Relaxed point defects in Tl4Sr3O5 (C2/m)

Each is one defect in a periodic cell, named by the atoms that it adds and removes. Nearby atoms may have rearranged, and its site needn't be the most stable one. Unless it was free, the lattice is the bulk crystal's, which may come from another functional.

One O vacancy (O29Sr18Tl24, charge +2), loosely relaxed in r2SCAN+rVV10:
71
Lattice="9.1788 -5.3261 -0.0128 9.1788 5.3261 -0.0128 -1.5362 0 14.8637" pbc="T T T"
O 6.043 -1.773 0.388
O 15.227 -0.002 0.376
O 6.042 1.768 0.387
Tl 10.835 -3.544 0.711
Tl 10.854 0.001 0.708
Tl 10.834 3.549 0.71
Sr 13.941 -1.783 1.545
Sr 13.94 1.78 1.544
Sr 4.722 -0.002 1.561
Tl 7.772 -1.745 2.313
Tl 16.986 0 2.335
Tl 7.773 1.747 2.311
O 3.37 -1.796 2.765
O 12.588 -0.003 2.822
O 3.37 1.791 2.766
O 6.384 0.001 3.491
O 6.411 -3.556 3.566
O 6.412 3.556 3.567
Tl 11.203 -1.793 3.852
Tl 2.014 -0.002 3.868
Tl 11.2 1.791 3.852
Sr 14.182 0.001 4.627
Sr 5.03 -1.764 4.676
Sr 5.03 1.765 4.677
Tl 8.081 -3.344 5.456
Tl 8.082 3.345 5.458
Tl 8.056 0 5.576
O 3.727 0.001 5.934
O 13.003 -1.739 5.966
O 13.005 1.743 5.967
O 6.623 -1.781 6.546
O 6.623 1.778 6.546
Sr 11.443 -3.558 7.007
Sr 11.471 0.001 7.025
Sr 11.441 3.558 7.004
Sr 5.412 -0.002 7.826
Sr 5.349 -3.436 7.93
Sr 5.351 3.433 7.926
O 10.243 -1.783 8.237
O 1.06 0 8.245
O 10.243 1.782 8.238
O 3.95 -1.779 8.891
O 13.206 -0.003 8.869
O 3.953 1.776 8.892
Tl 8.787 -3.545 9.186
Tl 8.777 0 9.187
Tl 8.787 3.546 9.184
Sr 11.762 -1.77 10.161
Sr 2.603 0 10.156
Sr 11.764 1.768 10.162
Tl 5.635 -1.764 11.049
Tl 14.815 0.001 11.011
Tl 5.637 1.763 11.05
O 10.423 -3.549 11.293
O 10.44 -0.001 11.321
O 10.425 3.547 11.293
O 13.413 -1.784 12.098
O 4.237 0.001 12.122
O 13.413 1.786 12.1
Tl 9.017 -1.773 12.435
Tl -0.168 -0.001 12.442
Tl 9.017 1.771 12.433
Sr 2.858 -1.774 13.296
Sr 12.06 0.001 13.285
Sr 2.858 1.776 13.295
Tl 5.951 -3.559 14.099
Tl 5.942 -0.002 14.105
Tl 5.949 3.555 14.098
O 10.765 -1.766 14.498
O 1.566 0.002 14.494
O 10.764 1.769 14.497

One O vacancy (O29Sr18Tl24, charge +1, atomic moments summing to 0.4 μB), loosely relaxed in r2SCAN+rVV10:
71
Lattice="9.1788 -5.3261 -0.0128 9.1788 5.3261 -0.0128 -1.5362 0 14.8637" pbc="T T T"
O 6.048 -1.774 0.369
O 15.233 -0.001 0.359
O 6.047 1.771 0.368
Tl 10.853 -3.551 0.716
Tl 10.87 0.001 0.719
Tl 10.851 3.554 0.716
Sr 13.938 -1.779 1.534
Sr 13.938 1.778 1.534
Sr 4.744 -0.001 1.554
Tl 7.793 -1.766 2.373
Tl 16.978 0.001 2.367
Tl 7.794 1.768 2.374
O 3.39 -1.781 2.751
O 12.618 0 2.787
O 3.391 1.778 2.751
O 6.382 -3.55 3.524
O 6.385 0.001 3.494
O 6.382 3.55 3.523
Tl 11.198 -1.792 3.833
Tl 11.199 1.791 3.836
Tl 2.027 -0.001 3.86
Sr 14.204 0.001 4.644
Sr 5.042 -1.766 4.687
Sr 5.042 1.768 4.688
Tl 8.03 -3.455 5.558
Tl 8.071 0.001 5.589
Tl 8.029 3.457 5.555
O 3.712 0.001 5.928
O 12.972 -1.746 5.956
O 12.972 1.748 5.954
O 6.585 -1.774 6.58
O 6.588 1.772 6.58
Sr 11.437 -3.555 7
Sr 11.464 0 7.019
Sr 11.436 3.555 6.998
Sr 5.402 -0.001 7.821
Sr 5.354 -3.466 7.893
Sr 5.354 3.463 7.891
O 10.24 -1.78 8.24
O 1.068 -0.002 8.249
O 10.242 1.778 8.241
O 3.946 -1.788 8.9
O 13.181 -0.002 8.885
O 3.948 1.785 8.901
Tl 8.782 -3.551 9.178
Tl 8.779 -0.001 9.178
Tl 8.781 3.548 9.177
Sr 2.609 -0.001 10.15
Sr 11.763 -1.771 10.154
Sr 11.764 1.769 10.155
Tl 5.632 -1.766 11.029
Tl 14.812 0 11
Tl 5.631 1.766 11.029
O 10.439 -3.552 11.307
O 10.444 -0.002 11.326
O 10.44 3.55 11.306
O 13.415 -1.781 12.092
O 4.244 0.001 12.113
O 13.416 1.783 12.093
Tl 9.018 -1.778 12.426
Tl -0.158 -0.001 12.437
Tl 9.02 1.776 12.426
Sr 2.871 -1.773 13.291
Sr 12.065 0.001 13.281
Sr 2.871 1.774 13.291
Tl 5.954 -3.552 14.106
Tl 5.95 -0.001 14.12
Tl 5.953 3.55 14.106
O 10.763 -1.77 14.474
O 1.579 0.001 14.484
O 10.763 1.772 14.475

One Sr vacancy (O30Sr17Tl24, charge -2), relaxed in r2SCAN+rVV10:
71
Lattice="9.1788 -5.3261 -0.0128 9.1788 5.3261 -0.0128 -1.5362 0 14.8637" pbc="T T T"
O 15.221 -0.002 0.313
O 6.056 -1.77 0.352
O 6.056 1.765 0.353
Tl 10.874 -3.548 0.745
Tl 10.875 3.547 0.746
Tl 10.884 0 0.77
Sr 13.96 -1.775 1.546
Sr 13.961 1.77 1.546
Sr 4.744 -0.003 1.559
Tl 16.96 -0.001 2.358
Tl 7.787 1.765 2.45
Tl 7.786 -1.766 2.451
O 3.433 -1.827 2.699
O 12.614 -0.002 2.733
O 3.432 1.823 2.697
O 6.37 -3.546 3.491
O 6.351 0 3.467
O 6.368 3.544 3.491
Tl 1.933 -0.002 3.772
Tl 11.245 -1.79 3.883
Tl 11.244 1.785 3.882
Sr 5.038 -1.724 4.733
Sr 14.264 0 4.709
Sr 5.036 1.721 4.734
Tl 8.113 -3.587 5.623
O 3.388 -0.001 5.622
Tl 8.116 3.582 5.619
Tl 8.008 -0.002 5.85
O 12.907 -1.783 5.926
O 12.905 1.784 5.925
O 6.712 -1.922 6.448
O 6.711 1.919 6.447
O 15.79 -0.003 6.603
Sr 11.469 -0.001 7.048
Sr 2.354 -1.749 7.089
Sr 2.355 1.748 7.088
Sr 5.446 -3.445 7.839
Sr 5.446 3.439 7.841
O 10.223 -1.781 8.25
O 1.081 -0.001 8.302
O 10.223 1.777 8.25
O 13.127 -0.004 8.937
O 3.863 -1.909 9.045
O 3.864 1.901 9.045
Tl 8.797 -3.557 9.181
Tl 8.671 -0.003 9.15
Tl 8.798 3.555 9.18
Sr 2.691 -0.003 10.135
Sr 11.731 -1.745 10.18
Sr 11.73 1.739 10.181
Tl 5.579 -1.75 10.852
Tl 14.749 -0.001 10.938
Tl 5.577 1.749 10.855
O 10.437 -3.563 11.351
O 10.379 -0.004 11.412
O 10.437 3.557 11.35
O 13.387 -1.758 12.112
O 4.248 -0.001 12.117
O 13.388 1.757 12.112
Tl -0.146 -0.003 12.431
Tl 8.996 -1.789 12.455
Tl 8.998 1.782 12.455
Sr 2.887 -1.778 13.286
Sr 12.043 0 13.299
Sr 2.888 1.775 13.288
Tl 5.937 -3.549 14.062
Tl 5.952 -0.002 14.089
Tl 5.937 3.543 14.062
O 10.765 -1.78 14.482
O 1.591 -0.001 14.483
O 10.766 1.779 14.484

One Tl vacancy (O30Sr18Tl23, charge -1), loosely relaxed in r2SCAN+rVV10:
71
Lattice="9.1788 -5.3261 -0.0128 9.1788 5.3261 -0.0128 -1.5362 0 14.8637" pbc="T T T"
O 6.03 -1.753 0.385
O 15.245 0 0.352
O 6.032 1.755 0.383
Tl 10.83 -3.523 0.739
Tl 10.883 0.003 0.699
Tl 10.825 3.531 0.739
Sr 13.939 -1.771 1.527
Sr 13.938 1.773 1.527
Sr 4.728 0.003 1.567
Tl 7.773 -1.771 2.37
Tl 16.965 0.003 2.352
Tl 7.773 1.778 2.368
O 3.395 -1.779 2.746
O 12.59 0.001 2.724
O 3.395 1.783 2.748
O 6.376 -3.55 3.497
O 6.363 0.004 3.508
O 6.376 3.557 3.498
Tl 11.209 -1.771 3.851
Tl 2.03 0.002 3.888
Tl 11.211 1.776 3.852
Sr 5.042 -1.778 4.689
Sr 14.219 0.004 4.669
Sr 5.042 1.785 4.69
Tl 8.049 -3.545 5.639
Tl 8.037 0.003 5.624
Tl 8.049 3.552 5.64
O 12.873 -1.777 5.889
O 3.717 0.004 5.935
O 12.874 1.788 5.89
O 6.589 -1.778 6.578
O 15.778 0.004 6.551
O 6.59 1.784 6.578
Sr 11.438 -3.545 7.024
Sr 11.406 0.005 7.003
Sr 11.437 3.553 7.026
Sr 5.395 -3.576 7.857
Sr 5.426 0.003 7.863
Sr 5.394 3.58 7.853
O 10.245 -1.794 8.297
O 1.075 0.005 8.283
O 10.243 1.801 8.299
O 13.062 0.002 8.751
O 3.946 -1.772 8.903
O 3.946 1.777 8.905
Tl 8.787 -3.538 9.222
Tl 8.82 0.003 9.242
Tl 8.787 3.548 9.22
Sr 11.881 -1.739 10.165
Sr 2.626 0.002 10.182
Sr 11.881 1.744 10.163
Tl 5.598 -1.832 11.038
Tl 5.596 1.84 11.036
O 10.442 -3.546 11.316
O 10.488 0.002 11.329
O 10.442 3.549 11.316
O 4.232 0.003 12.141
O 13.373 -1.921 12.184
O 13.374 1.927 12.179
Tl 9.064 -1.762 12.427
Tl -0.208 0 12.4
Tl 9.064 1.763 12.427
Sr 12.179 0.005 13.218
Sr 2.838 -1.746 13.317
Sr 2.836 1.75 13.316
Tl 5.918 -3.552 13.995
Tl 5.922 3.555 13.993
Tl 5.935 0.001 14.111
O 10.77 -1.75 14.468
O 1.482 0.002 14.517
O 10.768 1.759 14.469

One interstitial O atom (O31Sr18Tl24, charge -2), loosely relaxed in r2SCAN+rVV10:
73
Lattice="9.1788 -5.3261 -0.0128 9.1788 5.3261 -0.0128 -1.5362 0 14.8637" pbc="T T T"
O 6.174 -1.727 0.275
O 15.35 -0.051 0.262
O 6.111 1.775 0.355
Tl 10.948 -3.551 0.8
Tl 10.987 0.025 0.804
Tl 10.988 3.528 0.805
Sr 14.118 1.775 1.439
Sr 13.957 -1.769 1.533
Sr 4.78 -0.008 1.544
Tl 7.819 -1.762 2.446
Tl 16.997 -0.013 2.433
Tl 7.814 1.775 2.481
O 3.622 -1.908 2.579
O 12.802 0.134 2.565
O 3.422 1.773 2.634
O 6.432 -3.551 3.49
O 6.353 0.029 3.523
O 6.353 3.521 3.521
Tl 11.328 1.774 3.723
Tl 10.97 -1.731 3.795
Tl 1.791 -0.049 3.813
Sr 5.008 -1.759 4.668
Sr 14.187 -0.02 4.654
Sr 4.89 1.776 4.691
O 10.274 -3.551 4.907
Tl 8.012 -3.552 5.741
Tl 7.954 0 5.681
Tl 7.951 3.545 5.681
O 12.873 1.774 5.912
O 12.862 -1.75 5.985
O 3.682 -0.024 5.993
O 6.461 -1.622 6.628
O 15.64 -0.158 6.616
O 6.515 1.772 6.569
Sr 11.384 -3.551 6.997
Sr 11.389 -0.004 6.979
Sr 11.39 3.554 6.978
Sr 5.369 -3.553 7.77
Sr 5.314 0.027 7.854
Sr 5.316 3.518 7.855
O 10.188 -1.752 8.301
O 1.01 -0.026 8.314
O 10.194 1.775 8.255
O 3.899 -1.792 8.947
O 13.079 0.01 8.935
O 3.935 1.771 9.064
Tl 8.732 -3.551 9.183
Tl 8.747 0.003 9.22
Tl 8.746 3.547 9.222
Sr 11.74 1.774 10.133
Sr 11.743 -1.777 10.168
Sr 2.565 -0.003 10.181
Tl 5.6 -1.771 10.942
Tl 14.78 -0.004 10.929
Tl 5.61 1.775 10.983
O 10.452 -3.554 11.385
O 10.446 -0.004 11.363
O 10.446 3.55 11.364
O 13.423 -1.769 12.073
O 4.244 -0.005 12.087
O 13.422 1.776 12.053
Tl 9.042 -1.778 12.484
Tl -0.138 -0.003 12.497
Tl 9.052 1.773 12.505
Sr 2.93 -1.767 13.284
Sr 12.108 -0.008 13.271
Sr 2.934 1.776 13.307
Tl 6.035 -3.553 14.025
Tl 6.016 0.022 14.091
Tl 6.015 3.527 14.091
O 10.851 1.777 14.417
O 10.803 -1.777 14.451
O 1.626 0.004 14.463

One interstitial O atom (O31Sr18Tl24, charge -1, atomic moments summing to 0.8 μB), loosely relaxed in r2SCAN+rVV10:
73
Lattice="9.1788 -5.3261 -0.0128 9.1788 5.3261 -0.0128 -1.5362 0 14.8637" pbc="T T T"
O 6.153 -1.734 0.306
O 15.33 -0.045 0.293
O 6.09 1.774 0.364
Tl 10.912 -3.55 0.758
Tl 10.961 0.023 0.771
Tl 10.959 3.529 0.77
Sr 13.948 -1.774 1.546
Sr 14.096 1.775 1.477
Sr 4.771 -0.004 1.558
Tl 7.813 -1.752 2.41
Tl 16.992 -0.023 2.396
Tl 7.787 1.776 2.423
O 3.572 -1.889 2.617
O 12.752 0.114 2.602
O 3.38 1.773 2.699
O 6.437 -3.551 3.546
O 6.365 0.015 3.528
O 6.364 3.536 3.528
Tl 11.296 1.775 3.747
Tl 11 -1.765 3.809
Tl 1.822 -0.012 3.821
Sr 14.159 -0.016 4.647
Sr 4.981 -1.76 4.659
Sr 4.938 1.775 4.685
O 9.978 -3.553 5.056
Tl 8.015 0.027 5.625
Tl 8.013 3.519 5.625
Tl 7.847 -3.553 5.651
O 12.875 1.775 5.929
O 12.869 -1.757 5.955
O 3.69 -0.018 5.966
O 6.551 -1.724 6.588
O 15.73 -0.055 6.576
O 6.549 1.773 6.553
Sr 11.378 -3.551 7.006
Sr 11.381 -0.014 6.989
Sr 11.38 3.564 6.989
Sr 5.347 -3.553 7.824
Sr 5.347 0.013 7.82
Sr 5.347 3.532 7.819
O 10.202 -1.758 8.311
O 1.023 -0.019 8.324
O 10.211 1.774 8.263
O 3.917 -1.787 8.919
O 13.096 0.004 8.907
O 4.008 1.772 9.028
Tl 8.747 -3.551 9.209
Tl 8.758 -0.001 9.226
Tl 8.757 3.549 9.227
Sr 11.782 -1.782 10.157
Sr 2.603 0.003 10.169
Sr 11.76 1.773 10.152
Tl 14.795 -0.005 10.948
Tl 5.616 -1.771 10.961
Tl 5.652 1.775 10.994
O 10.457 -0.008 11.349
O 10.458 3.555 11.35
O 10.458 -3.554 11.356
O 13.437 -1.771 12.09
O 4.258 -0.004 12.103
O 13.436 1.776 12.076
Tl 9.05 -1.776 12.465
Tl -0.129 -0.004 12.479
Tl 9.065 1.774 12.492
Sr 2.925 -1.769 13.284
Sr 12.102 -0.006 13.271
Sr 2.924 1.775 13.299
Tl 6.032 -3.553 14.051
Tl 6.01 0.019 14.096
Tl 6.01 3.528 14.096
O 10.848 1.776 14.448
O 10.799 -1.779 14.461
O 1.621 0.004 14.474

One interstitial Sr atom (O30Sr19Tl24, charge +2), loosely relaxed in r2SCAN+rVV10:
73
Lattice="9.1788 -5.3261 -0.0128 9.1788 5.3261 -0.0128 -1.5362 0 14.8637" pbc="T T T"
O 6.103 -1.775 0.289
O 15.276 0.015 0.273
O 6.098 1.762 0.287
Tl 10.903 -3.581 0.629
Tl 10.904 0.032 0.629
Tl 10.855 3.553 0.695
Sr 14.027 -1.774 1.453
Sr 4.757 -0.01 1.467
Sr 13.936 1.787 1.455
Tl 17.013 0.148 2.24
Tl 7.834 1.631 2.255
Tl 7.774 -1.775 2.378
O 12.601 -0.01 2.656
O 3.423 1.788 2.669
O 3.461 -1.774 2.763
O 6.371 -3.542 3.304
O 6.371 -0.007 3.303
O 6.37 3.553 3.449
Sr 11.256 -1.774 3.625
Tl 2.143 -0.026 3.822
Tl 11.323 1.803 3.811
Sr 14.266 0.055 4.606
Sr 5.087 1.722 4.617
Sr 5.255 -1.775 4.673
Tl 7.891 3.549 5.081
O 12.659 -1.775 5.573
Tl 8.729 -1.779 5.944
O 3.826 -0.009 5.911
O 13.005 1.786 5.898
Tl 8.713 -4.682 6.322
Tl 8.714 1.125 6.315
O 15.748 -0.127 6.559
O 6.571 1.899 6.569
O 6.689 -1.775 6.706
Sr 2.397 -1.775 6.959
Sr 11.663 -0.027 7.033
Sr 2.481 1.801 7.043
Sr 5.519 -3.56 7.817
Sr 5.518 0.007 7.818
Sr 5.648 3.549 8.038
O 10.233 -1.777 8.215
O 1.07 -0.009 8.2
O 10.249 1.779 8.183
O 3.998 -1.778 8.869
O 13.21 -0.023 8.898
O 4.029 1.794 8.909
Tl 8.87 3.548 9.291
Tl 8.835 -3.502 9.397
Tl 8.835 -0.05 9.396
Sr 11.852 -1.776 10.128
Sr 2.667 -0.005 10.106
Sr 11.845 1.778 10.094
Tl 5.662 -1.775 10.944
Tl 14.857 0.021 10.995
Tl 5.678 1.754 11.008
O 10.472 -3.55 11.247
O 10.471 -0.003 11.246
O 10.478 3.55 11.227
O 4.266 -0.004 12.045
O 13.445 1.781 12.032
O 13.46 -1.775 12.058
Tl -0.134 -0.015 12.434
Tl 9.046 1.789 12.42
Tl 9.064 -1.776 12.484
Sr 2.908 -1.774 13.225
Sr 12.104 0.004 13.216
Sr 2.926 1.772 13.23
Tl 5.991 -3.526 14.045
Tl 5.99 -0.024 14.045
Tl 6.006 3.551 14.054
O 10.81 -1.774 14.407
O 1.575 0.003 14.388
O 10.753 1.774 14.376

One interstitial Sr atom (O30Sr19Tl24, charge +1, atomic moments summing to 0.5 μB), loosely relaxed in r2SCAN+rVV10:
73
Lattice="9.1788 -5.3261 -0.0128 9.1788 5.3261 -0.0128 -1.5362 0 14.8637" pbc="T T T"
O 6.089 -1.776 0.289
O 15.291 0.026 0.268
O 6.117 1.745 0.284
Tl 10.924 -3.557 0.617
Tl 10.925 0.005 0.624
Tl 10.851 3.55 0.707
Sr 14.071 -1.776 1.455
Sr 4.754 -0.006 1.468
Sr 13.934 1.778 1.456
Tl 17.047 0.207 2.223
Tl 7.85 1.582 2.234
Tl 7.796 -1.777 2.4
O 3.453 -1.774 2.733
O 12.649 -0.04 2.66
O 3.47 1.813 2.673
O 6.37 -3.529 3.297
O 6.373 -0.023 3.296
O 6.422 3.538 3.404
Sr 11.295 -1.777 3.635
Tl 2.178 0.014 3.829
Tl 11.353 1.764 3.812
Sr 14.349 0.026 4.636
Sr 5.206 -1.778 4.66
Sr 5.169 1.742 4.65
Tl 8.264 3.573 4.751
O 12.681 -1.775 5.598
Tl 8.62 -1.748 5.784
O 3.795 -0.009 5.885
O 12.969 1.778 5.867
Tl 8.56 -4.657 6.309
Tl 8.565 1.157 6.318
O 6.624 -1.786 6.66
O 15.679 -0.067 6.665
O 6.485 1.839 6.683
Sr 2.35 -1.777 6.968
Sr 11.61 -0.011 7.034
Sr 2.439 1.785 7.049
Sr 5.461 -3.539 7.832
Sr 5.471 -0.022 7.833
Sr 5.623 3.551 8.035
O 10.286 -1.781 8.243
O 1.072 -0.032 8.231
O 10.25 1.809 8.221
O 3.96 -1.779 8.9
O 13.177 -0.013 8.919
O 4.004 1.782 8.936
Tl 8.854 3.552 9.295
Tl 8.834 -3.475 9.362
Tl 8.823 -0.09 9.352
Sr 11.853 -1.776 10.149
Sr 2.649 -0.004 10.13
Sr 11.825 1.776 10.118
Tl 5.659 -1.776 10.957
Tl 14.86 0.031 10.987
Tl 5.683 1.744 10.998
O 10.483 -3.553 11.282
O 10.483 0 11.283
O 10.473 3.55 11.275
O 13.488 -1.776 12.079
O 4.273 -0.011 12.071
O 13.453 1.785 12.054
Tl 9.061 -1.774 12.437
Tl -0.137 -0.009 12.423
Tl 9.04 1.778 12.407
Sr 2.907 -1.778 13.246
Sr 12.122 0.003 13.23
Sr 2.944 1.773 13.243
Tl 6 -0.047 14.048
Tl 6.003 -3.511 14.054
Tl 6.02 3.551 14.051
O 10.839 -1.773 14.406
O 1.575 0.007 14.392
O 10.751 1.766 14.383

One interstitial Tl atom (O30Sr18Tl25, charge +3), loosely relaxed in r2SCAN+rVV10:
73
Lattice="9.1788 -5.3261 -0.0128 9.1788 5.3261 -0.0128 -1.5362 0 14.8637" pbc="T T T"
O 15.18 0.032 0.332
O 6.051 -1.731 0.411
O 6.005 1.831 0.359
Tl 10.805 -3.515 0.714
Tl 10.803 0.066 0.715
Tl 10.836 3.604 0.727
Sr 13.83 -1.727 1.489
Sr 4.718 0.047 1.543
Sr 13.9 1.819 1.529
Tl 7.738 1.937 2.137
Tl 7.811 -1.73 2.23
Tl 16.919 -0.035 2.157
O 12.501 0.059 2.718
O 3.319 1.81 2.727
O 3.396 -1.736 2.805
O 6.331 3.601 3.418
O 6.404 -3.546 3.531
O 6.406 0.1 3.523
Tl 11.141 -1.728 3.827
Tl 11.196 1.832 3.849
Tl 2.004 0.026 3.855
Sr 14.131 0.01 4.616
Sr 4.938 1.868 4.628
Sr 5.049 -1.728 4.712
Tl 7.971 0.546 5.101
Tl 7.964 -3.893 5.188
Tl 8.026 3.623 5.466
O 12.872 -1.728 5.927
O 3.737 0.038 5.913
O 12.917 1.831 5.901
O 15.795 0.022 6.428
O 6.614 1.836 6.431
O 6.55 -1.753 6.707
Tl 8.682 -1.617 6.691
Sr 2.272 -1.734 7.04
Sr 11.538 0.119 7.03
Sr 2.331 1.741 7.026
Sr 5.404 0.08 7.839
Sr 5.418 3.586 7.801
Sr 5.417 -3.554 7.857
O 10.206 -1.743 8.163
O 1.059 0.03 8.301
O 10.244 1.823 8.291
O 3.976 -1.737 8.896
O 13.137 0.014 8.892
O 3.949 1.835 8.894
Tl 8.801 3.593 9.218
Tl 8.76 -3.708 9.407
Tl 8.765 0.255 9.432
Sr 11.764 -1.738 10.132
Sr 2.632 0.018 10.172
Sr 11.812 1.843 10.163
Tl 5.638 -1.735 10.978
Tl 14.787 0.026 10.97
Tl 5.605 1.829 10.984
O 10.402 -3.532 11.264
O 10.393 0.064 11.255
O 10.44 3.592 11.342
O 13.354 -1.729 12.058
O 4.239 0.051 12.115
O 13.417 1.812 12.102
Tl 8.97 -1.739 12.451
Tl -0.17 -0.002 12.493
Tl 9.003 1.873 12.491
Sr 2.888 -1.73 13.304
Sr 12.002 0.052 13.258
Sr 2.83 1.814 13.275
Tl 5.924 -3.516 14.035
Tl 5.93 0.04 14.032
Tl 5.89 3.602 13.99
O 10.691 -1.728 14.424
O 1.566 0.033 14.493
O 10.737 1.836 14.478

One interstitial Tl atom (O30Sr18Tl25, charge +1), relaxed in r2SCAN+rVV10:
73
Lattice="9.1788 -5.3261 -0.0128 9.1788 5.3261 -0.0128 -1.5362 0 14.8637" pbc="T T T"
O 6.084 -1.747 0.327
O 15.287 0.021 0.346
O 6.084 1.785 0.328
Tl 10.884 -3.541 0.757
Tl 10.903 0.02 0.787
Tl 10.884 3.582 0.756
Sr 13.98 -1.763 1.509
Sr 4.774 0.02 1.515
Sr 13.981 1.805 1.51
Tl 7.832 -1.72 2.321
Tl 17.024 0.025 2.321
Tl 7.828 1.768 2.319
O 3.425 -1.755 2.707
O 12.621 0.021 2.687
O 3.425 1.796 2.707
O 6.421 -3.502 3.472
O 6.409 0.024 3.456
O 6.421 3.552 3.472
Tl 11.236 -1.754 3.816
Tl 11.236 1.798 3.814
Tl 2.046 0.021 3.855
Sr 5.052 -1.732 4.641
Sr 14.252 0.023 4.601
Sr 5.053 1.781 4.64
Tl 8.065 -3.401 5.412
Tl 8.065 3.452 5.412
Tl 8.069 0.024 5.614
O 12.916 -1.738 5.861
O 3.709 0.027 5.89
O 12.915 1.788 5.861
O 15.849 0.025 6.419
O 6.611 -1.743 6.532
O 6.612 1.789 6.531
Sr 11.406 -3.488 6.958
Sr 11.456 0.023 6.968
Sr 11.407 3.537 6.955
Sr 5.349 -3.49 7.747
Sr 5.352 3.535 7.747
Sr 5.379 0.021 7.787
O 1.12 0.023 8.056
O 10.306 -1.692 8.283
Tl 17.281 0.023 8.309
O 10.308 1.739 8.28
O 3.934 -1.754 8.886
O 13.204 0.021 8.88
O 3.936 1.796 8.884
Tl 8.841 0.025 9.224
Tl 8.742 -2.881 9.702
Tl 8.739 2.926 9.694
Sr 2.517 0.023 10.077
Sr 11.884 1.768 10.15
Sr 11.886 -1.725 10.15
Tl 5.58 -1.714 10.973
Tl 14.874 0.022 11.015
Tl 5.579 1.759 10.974
O 10.459 -3.476 11.328
O 10.457 3.518 11.324
O 10.469 0.022 11.351
O 4.168 0.021 12.05
O 13.447 -1.763 12.105
O 13.447 1.807 12.103
Tl -0.136 0.021 12.48
Tl 9.072 -1.68 12.635
Tl 9.074 1.728 12.63
Sr 2.895 -1.752 13.275
Sr 12.127 0.022 13.285
Sr 2.897 1.793 13.275
Tl 5.996 -3.52 14.071
Tl 5.963 0.019 14.057
Tl 5.996 3.558 14.072
O 10.797 -1.743 14.472
O 1.583 0.021 14.457
O 10.795 1.785 14.472

One interstitial Tl atom (O30Sr18Tl25, charge +2, atomic moments summing to 0.8 μB), loosely relaxed in r2SCAN+rVV10:
73
Lattice="9.1788 -5.3261 -0.0128 9.1788 5.3261 -0.0128 -1.5362 0 14.8637" pbc="T T T"
O 6.084 -1.747 0.316
O 15.298 0.02 0.349
O 6.084 1.786 0.315
Tl 10.889 -3.537 0.753
Tl 10.918 0.023 0.799
Tl 10.888 3.58 0.754
Sr 13.988 -1.763 1.515
Sr 4.769 0.02 1.507
Sr 13.988 1.805 1.515
Tl 7.827 -1.715 2.315
Tl 17.033 0.024 2.329
Tl 7.825 1.764 2.313
O 3.418 -1.756 2.703
O 12.638 0.02 2.717
O 3.418 1.797 2.703
O 6.424 -3.507 3.501
O 6.4 0.024 3.458
O 6.424 3.555 3.5
Tl 11.231 -1.753 3.812
Tl 2.033 0.021 3.845
Tl 11.231 1.796 3.812
Sr 5.038 -1.73 4.637
Sr 14.257 0.024 4.629
Sr 5.037 1.778 4.637
Tl 8.07 -3.357 5.395
Tl 8.071 3.404 5.396
Tl 8.054 0.022 5.597
O 12.901 -1.732 5.887
O 3.697 0.024 5.912
O 12.9 1.782 5.886
O 6.602 -1.746 6.528
O 15.842 0.022 6.517
O 6.603 1.79 6.527
Sr 11.405 -3.488 6.945
Sr 11.406 3.535 6.946
Sr 11.427 0.023 6.98
Sr 5.327 -3.469 7.763
Sr 5.385 0.022 7.789
Sr 5.328 3.512 7.764
O 1.095 0.023 8.07
Tl 17.295 0.026 8.217
O 10.259 -1.714 8.316
O 10.26 1.76 8.315
O 3.917 -1.748 8.889
O 13.175 0.02 8.87
O 3.916 1.789 8.887
Tl 8.819 0.022 9.255
Tl 8.785 -2.955 9.687
Tl 8.785 3.001 9.68
Sr 2.539 0.021 10.087
Sr 11.889 -1.719 10.158
Sr 11.889 1.763 10.157
Tl 5.597 -1.72 10.956
Tl 14.869 0.023 10.967
Tl 5.596 1.765 10.954
O 10.437 -3.472 11.299
O 10.474 0.022 11.349
O 10.436 3.514 11.297
O 4.204 0.022 12.022
O 13.485 -1.754 12.075
O 13.485 1.801 12.074
Tl -0.153 0.021 12.512
Tl 9.073 -1.67 12.646
Tl 9.073 1.717 12.644
Sr 2.91 -1.755 13.265
Sr 12.148 0.023 13.287
Sr 2.91 1.8 13.265
Tl 6.014 -3.522 14.084
Tl 5.977 0.019 14.065
Tl 6.012 3.561 14.083
O 1.589 0.023 14.424
O 10.808 -1.739 14.458
O 10.807 1.786 14.458
